Relaxed structures: Pm-3m SrHg(110) on R-3m MgAl2Se4(0001)

6 cells of SrHg(110) on 10 of MgAl2Se4(0001), with [1-11] along [10-10]; the film is strained by +0.1% and −1.9% in the plane and +0.7% along its normal. The learned potential PET-MAD placed the film on the substrate, for up to three pairs of terminations. DFT then relaxed up to 6 Å on each side of the interface, with the rest of the substrate held and the rest of the film rigid, and the same atoms of each slab alone.

The interface (40 Al, 30 Hg, 20 Mg, 80 Se and 30 Sr atoms), relaxed in r2SCAN+rVV10:
200
Lattice="0 6.7102 0 -19.3708 0 0 0 0 50.4" pbc="T T F"
Se -17.43 1.104 6.819
Se -13.556 1.104 6.819
Se -9.682 1.104 6.819
Se -5.808 1.104 6.819
Se -1.934 1.104 6.819
Se -19.367 4.459 6.819
Se -15.493 4.459 6.819
Se -11.619 4.459 6.819
Se -7.745 4.459 6.819
Se -3.871 4.459 6.819
Al -19.368 2.222 7.878
Al -15.494 2.222 7.878
Al -11.62 2.222 7.878
Al -7.746 2.222 7.878
Al -3.872 2.222 7.878
Al -17.431 5.577 7.878
Al -13.557 5.577 7.878
Al -9.683 5.577 7.878
Al -5.809 5.577 7.878
Al -1.935 5.577 7.878
Se -15.496 2.236 10.162
Se -11.622 2.236 10.162
Se -7.747 2.236 10.162
Se -3.873 2.236 10.162
Se 0.001 2.236 10.162
Se -17.433 5.591 10.162
Se -13.559 5.591 10.162
Se -9.685 5.591 10.162
Se -5.81 5.591 10.162
Se -1.936 5.591 10.162
Mg -17.434 1.118 11.596
Mg -13.56 1.118 11.596
Mg -9.685 1.118 11.596
Mg -5.811 1.118 11.596
Mg -1.937 1.118 11.596
Mg -15.497 4.473 11.596
Mg -11.623 4.473 11.596
Mg -7.748 4.473 11.596
Mg -3.874 4.473 11.596
Mg 0 4.473 11.596
Se -15.497 0 13.028
Se -11.623 0 13.028
Se -7.748 0 13.028
Se -3.874 0 13.028
Se 0 0 13.028
Se -17.434 3.355 13.028
Se -13.56 3.355 13.028
Se -9.685 3.355 13.028
Se -5.811 3.355 13.028
Se -1.937 3.355 13.028
Al -15.497 0 15.313
Al -11.623 0 15.313
Al -7.748 0 15.313
Al -3.874 0 15.313
Al 0 0 15.313
Al -17.434 3.355 15.313
Al -13.56 3.355 15.313
Al -9.685 3.355 15.313
Al -5.811 3.355 15.313
Al -1.937 3.355 15.313
Se -17.434 1.118 16.365
Se -13.56 1.118 16.365
Se -9.685 1.118 16.365
Se -5.811 1.118 16.365
Se -1.937 1.118 16.365
Se -15.497 4.473 16.365
Se -11.623 4.473 16.365
Se -7.748 4.473 16.365
Se -3.874 4.473 16.365
Se 0 4.473 16.365
Se -15.497 0 19.683
Se -11.623 0 19.683
Se -7.748 0 19.683
Se -3.874 0 19.683
Se 0 0 19.683
Se -17.434 3.355 19.683
Se -13.56 3.355 19.683
Se -9.685 3.355 19.683
Se -5.811 3.355 19.683
Se -1.937 3.355 19.683
Al -17.434 1.118 20.736
Al -13.56 1.118 20.736
Al -9.685 1.118 20.736
Al -5.811 1.118 20.736
Al -1.937 1.118 20.736
Al -15.497 4.473 20.736
Al -11.623 4.473 20.736
Al -7.748 4.473 20.736
Al -3.874 4.473 20.736
Al 0 4.473 20.736
Se -17.434 1.118 23.02
Se -13.56 1.118 23.02
Se -9.685 1.118 23.02
Se -5.811 1.118 23.02
Se -1.937 1.118 23.02
Se -15.497 4.473 23.02
Se -11.623 4.473 23.02
Se -7.748 4.473 23.02
Se -3.874 4.473 23.02
Se 0 4.473 23.02
Mg -15.497 0 24.453
Mg -11.623 0 24.453
Mg -7.748 0 24.453
Mg -3.874 0 24.453
Mg 0 0 24.453
Mg -17.434 3.355 24.453
Mg -13.56 3.355 24.453
Mg -9.685 3.355 24.453
Mg -5.811 3.355 24.453
Mg -1.937 3.355 24.453
Se -15.497 2.235 25.863
Se -11.612 2.232 25.926
Se -7.752 2.242 25.871
Se -3.875 2.247 25.903
Se -0.003 2.234 25.913
Se -17.43 5.597 25.917
Se -13.557 5.583 25.9
Se -9.689 5.594 25.878
Se -5.81 5.594 25.915
Se -1.942 5.598 25.864
Al -15.458 2.2 28.139
Al -7.745 2.248 28.149
Al -1.918 5.598 28.139
Al -11.613 2.235 28.216
Al -0.042 2.249 28.202
Al -3.87 2.282 28.186
Al -13.565 5.544 28.186
Al -17.441 5.605 28.205
Al -9.653 5.602 28.156
Al -5.847 5.623 28.204
Se -3.858 0.028 29.21
Se -17.416 3.336 29.183
Se -15.471 6.708 29.249
Se -11.627 6.677 29.247
Se -7.767 0.04 29.256
Se -13.565 3.306 29.265
Se -9.66 3.389 29.264
Se -5.834 3.368 29.254
Se -1.94 3.408 29.274
Se -0.018 6.707 29.256
Sr -13.934 0.96 32.194
Sr -7.487 3.133 32.233
Sr -10.7 5.412 32.241
Sr -1.025 5.382 32.227
Sr -4.23 0.933 32.32
Sr -17.163 3.19 32.374
Hg -0.992 2.019 32.575
Hg -10.724 2.052 32.61
Hg -13.947 4.332 32.592
Hg -4.264 4.302 32.594
Hg -17.179 6.542 32.573
Hg -7.436 6.478 32.598
Hg -15.515 2.044 35.048
Hg -5.868 2.07 35.046
Hg -9.096 4.268 35.023
Hg -12.319 6.543 35.02
Hg -18.798 4.297 35.068
Hg -2.62 6.521 35.054
Sr -18.775 0.932 35.192
Sr -9.088 0.921 35.178
Sr -12.316 3.183 35.183
Sr -2.633 3.17 35.185
Sr -15.54 5.418 35.186
Sr -5.867 5.409 35.19
Sr -13.932 0.935 37.919
Sr -4.246 0.935 37.919
Hg -10.703 2.054 37.919
Hg -1.018 2.054 37.919
Sr -17.16 3.172 37.919
Sr -7.475 3.172 37.919
Hg -13.932 4.29 37.919
Hg -4.246 4.29 37.919
Sr -10.703 5.409 37.919
Sr -1.018 5.409 37.919
Hg -17.16 6.527 37.919
Hg -7.475 6.527 37.919
Sr -18.774 0.935 40.681
Sr -9.088 0.935 40.681
Sr -12.317 3.171 40.681
Sr -2.631 3.171 40.681
Sr -15.545 5.408 40.681
Sr -5.86 5.408 40.681
Hg -15.546 2.056 40.785
Hg -5.861 2.056 40.785
Hg -18.775 4.293 40.785
Hg -9.089 4.293 40.785
Hg -12.318 6.53 40.785
Hg -2.632 6.53 40.785
Hg -10.708 2.051 43.366
Hg -1.023 2.051 43.366
Hg -13.937 4.288 43.366
Hg -4.251 4.288 43.366
Hg -17.165 6.524 43.366
Hg -7.48 6.524 43.366
Sr -13.933 0.935 43.572
Sr -4.248 0.935 43.572
Sr -17.162 3.172 43.572
Sr -7.476 3.172 43.572
Sr -10.705 5.409 43.572
Sr -1.019 5.409 43.572

The strained slab of Pm-3m SrHg(110) alone (30 Hg and 30 Sr atoms), relaxed in r2SCAN+rVV10:
60
Lattice="0 6.7102 0 -19.3708 0 0 0 0 25.6" pbc="T T F"
Sr -4.263 0.925 7.138
Sr -13.915 0.97 7.139
Sr -17.174 3.166 7.136
Sr -7.456 3.21 7.136
Sr -10.724 5.388 7.134
Sr -1.003 5.437 7.137
Hg -7.516 6.563 7.35
Hg -10.664 2.03 7.355
Hg -1.046 2.079 7.35
Hg -13.964 4.325 7.364
Hg -4.216 4.281 7.356
Hg -17.134 6.518 7.355
Hg -15.551 2.064 9.924
Hg -5.865 2.057 9.929
Hg -18.78 4.298 9.929
Hg -9.091 4.286 9.925
Hg -12.323 6.526 9.926
Hg -2.636 6.528 9.925
Sr -18.777 0.941 10.043
Sr -12.316 3.169 10.043
Sr -5.863 5.413 10.043
Sr -9.093 0.931 10.057
Sr -2.633 3.174 10.054
Sr -15.548 5.416 10.059
Sr -13.937 0.935 12.813
Sr -4.251 0.935 12.813
Hg -10.708 2.054 12.813
Hg -1.023 2.054 12.813
Sr -17.165 3.172 12.813
Sr -7.48 3.172 12.813
Hg -13.937 4.29 12.813
Hg -4.251 4.29 12.813
Sr -10.708 5.409 12.813
Sr -1.023 5.409 12.813
Hg -17.165 6.527 12.813
Hg -7.48 6.527 12.813
Sr -18.778 0.935 15.574
Sr -9.093 0.935 15.574
Sr -12.321 3.171 15.574
Sr -2.636 3.171 15.574
Sr -15.55 5.408 15.574
Sr -5.864 5.408 15.574
Hg -15.551 2.056 15.679
Hg -5.865 2.056 15.679
Hg -18.779 4.293 15.679
Hg -9.094 4.293 15.679
Hg -12.322 6.53 15.679
Hg -2.637 6.53 15.679
Hg -10.713 2.051 18.26
Hg -1.028 2.051 18.26
Hg -13.941 4.287 18.26
Hg -4.256 4.287 18.26
Hg -17.17 6.524 18.26
Hg -7.485 6.524 18.26
Sr -13.938 0.935 18.466
Sr -4.252 0.935 18.466
Sr -17.166 3.172 18.466
Sr -7.481 3.172 18.466
Sr -10.709 5.409 18.466
Sr -1.024 5.409 18.466
